Relaxed structures: I-42d CdSnAs2(100) on I-42d AgAlSe2(101)

1 cell of CdSnAs2(100) on 2 of AgAlSe2(101), with [010] along [010]; the film is strained by +3.5% and −2.4% in the plane and −0.6% along its normal. The learned potential PET-MAD placed the film on the substrate, for up to three pairs of terminations. DFT then relaxed up to 6 Å on each side of the interface, with the rest of the substrate held and the rest of the film rigid, and the same atoms of each slab alone.

The interface (16 Ag, 16 Al, 32 As, 16 Cd, 32 Se and 16 Sn atoms), relaxed in r2SCAN+rVV10:
128
Lattice="5.9761 0 0 0 12.4091 0 0 0 60.48" pbc="T T F"
Se 1.581 0.528 7.837
Se 4.569 6.733 7.837
Se 1.657 4.367 8.661
Se 4.645 10.572 8.661
Al 2.615 2.254 8.946
Al 5.603 8.458 8.946
Al 3.016 6.144 9.497
Al 0.028 12.348 9.497
Se 4.627 1.885 10.084
Se 1.639 8.09 10.084
Ag 0.173 3.979 10.79
Ag 3.161 10.183 10.79
Se 4.255 5.691 11.517
Se 1.267 11.896 11.517
Ag 3 1.404 12.104
Ag 0.012 7.609 12.104
Se 1.494 3.408 13.007
Se 4.482 9.613 13.007
Al 2.988 5.214 13.471
Al 0 11.418 13.471
Se 4.7 0.92 14.125
Se 1.712 7.125 14.125
Al 0 2.831 14.78
Al 2.988 9.036 14.78
Se 4.482 4.637 15.244
Se 1.494 10.842 15.244
Ag 2.988 0.448 16.089
Ag 0 6.653 16.089
Se 1.276 2.359 16.744
Se 4.264 8.564 16.744
Ag 2.988 4.27 17.399
Ag 0 10.475 17.399
Se 4.482 0.082 18.244
Se 1.494 6.286 18.244
Al 0 1.887 18.708
Al 2.988 8.092 18.708
Se 4.7 3.798 19.363
Se 1.712 10.003 19.363
Al 0 5.709 20.017
Al 2.988 11.914 20.017
Se 1.494 1.311 20.481
Se 4.482 7.515 20.481
Ag 2.988 3.326 21.327
Ag 0 9.531 21.327
Se 1.276 5.237 21.982
Se 4.264 11.442 21.982
Ag 0.061 0.884 22.668
Ag 3.151 7.012 22.709
Se 1.56 9.015 23.423
Se 4.484 2.896 23.453
Al 3.002 10.853 23.905
Al 0.021 4.696 23.953
Se 1.679 0.323 24.67
Se 4.742 6.573 24.755
Al 2.945 2.313 25.192
Al 0.174 8.48 25.301
Se 4.636 10.335 25.546
Se 1.484 4.134 25.747
Ag 3.225 6.1 26.922
Ag 0.46 12.085 26.963
Se 4.153 1.91 27.202
Se 1.256 7.816 27.363
Ag 5.403 4.44 27.628
Ag 3.331 9.246 27.775
As 2.217 1.137 28.476
As 5.23 10.654 28.726
Cd 4.153 5.97 29.581
Sn 0.833 3.233 29.655
Cd 1.132 9.229 29.838
Sn 3.974 12.35 30.132
As 2.501 4.592 31.218
As 5.532 7.586 31.255
As 5.562 1.602 31.353
As 2.484 10.717 31.509
Cd 3.948 3.064 32.839
Sn 1.049 6.078 32.82
Sn 4.069 9.136 32.841
Cd 0.952 12.366 32.886
As 2.525 7.644 34.335
As 2.53 1.435 34.389
As 5.531 4.539 34.365
As 5.501 10.745 34.36
Sn 1.036 2.991 35.881
Cd 4.021 6.1 35.882
Cd 1.033 9.19 35.884
Sn 4.021 12.29 35.883
As 5.513 1.439 37.377
As 2.513 4.541 37.403
As 5.518 7.64 37.431
As 2.542 10.743 37.408
Cd 4.021 2.986 38.926
Sn 1.033 6.085 38.925
Sn 4.024 9.195 38.924
Cd 1.033 12.305 38.925
As 2.525 7.644 40.42
As 5.501 10.745 40.446
As 2.53 1.435 40.474
As 5.531 4.539 40.451
Sn 1.036 2.991 41.967
Cd 4.021 6.1 41.967
Cd 1.033 9.19 41.969
Sn 4.021 12.29 41.968
As 5.513 1.439 43.463
As 2.513 4.541 43.489
As 5.518 7.64 43.517
As 2.542 10.743 43.494
Cd 4.021 2.986 45.012
Sn 1.033 6.085 45.011
Sn 4.024 9.195 45.009
Cd 1.033 12.305 45.01
As 5.531 4.539 46.536
As 2.525 7.644 46.506
As 5.501 10.745 46.531
As 2.53 1.435 46.56
Cd 1.142 9.272 47.961
Sn 0.998 2.929 48.066
Cd 3.957 6.038 48.06
Sn 3.972 12.297 48.108
As 5.639 7.648 49.308
As 2.391 4.503 49.587
As 2.681 10.591 49.646
As 5.488 1.421 49.719
Cd 0.438 11.474 50.669
Cd 4.447 3.622 50.916
Sn 1.119 6.314 51.024
Sn 4.537 9.242 51.053
As 3.305 7.25 52.512
As 5.067 5.527 52.639

The strained slab of I-42d CdSnAs2(100) alone (32 As, 16 Cd and 16 Sn atoms), relaxed in r2SCAN+rVV10:
64
Lattice="5.9761 0 0 0 12.4091 0 0 0 38.4" pbc="T T F"
As 5.931 11.695 7.016
As 1.735 1.013 7.135
Sn 3.908 0.079 8.628
Sn 0.516 3.01 8.609
Cd 0.583 9.803 8.74
Cd 4.616 5.228 8.938
As 5.53 7.594 9.93
As 2.364 4.396 9.993
As 2.646 10.677 10.074
As 5.353 1.423 10.337
Sn 1.061 6.071 11.55
Sn 4.042 9.09 11.582
Cd 1.068 12.221 11.569
Cd 3.868 3.061 11.677
As 2.511 1.401 13.141
As 5.512 4.505 13.117
As 2.506 7.61 13.087
As 5.482 10.711 13.112
Sn 1.017 2.957 14.633
Cd 4.002 6.067 14.634
Cd 1.014 9.157 14.636
Sn 4.002 12.256 14.635
As 5.495 1.405 16.13
As 2.494 4.507 16.155
As 5.499 7.606 16.183
As 2.524 10.709 16.16
Cd 4.002 2.952 17.678
Sn 1.014 6.052 17.677
Sn 4.005 9.162 17.676
Cd 1.014 12.271 17.677
As 2.511 1.401 19.226
As 5.512 4.505 19.203
As 2.506 7.61 19.172
As 5.482 10.711 19.198
Sn 1.017 2.957 20.719
Cd 4.002 6.067 20.72
Cd 1.014 9.157 20.721
Sn 4.002 12.256 20.72
As 5.495 1.405 22.215
As 2.494 4.507 22.241
As 2.524 10.709 22.246
As 5.499 7.606 22.269
Cd 4.002 2.952 23.764
Sn 1.014 6.052 23.763
Sn 4.005 9.162 23.761
Cd 1.014 12.271 23.762
As 2.511 1.401 25.312
As 5.512 4.505 25.288
As 2.506 7.61 25.258
As 5.482 10.711 25.283
Cd 1.123 9.239 26.713
Sn 0.979 2.895 26.818
Cd 3.938 6.004 26.812
Sn 3.953 12.264 26.86
As 5.62 7.614 28.061
As 2.372 4.469 28.339
As 2.663 10.557 28.398
As 5.469 1.387 28.471
Cd 0.419 11.441 29.421
Cd 4.428 3.588 29.668
Sn 1.1 6.28 29.776
Sn 4.518 9.208 29.805
As 3.286 7.216 31.264
As 5.048 5.494 31.391
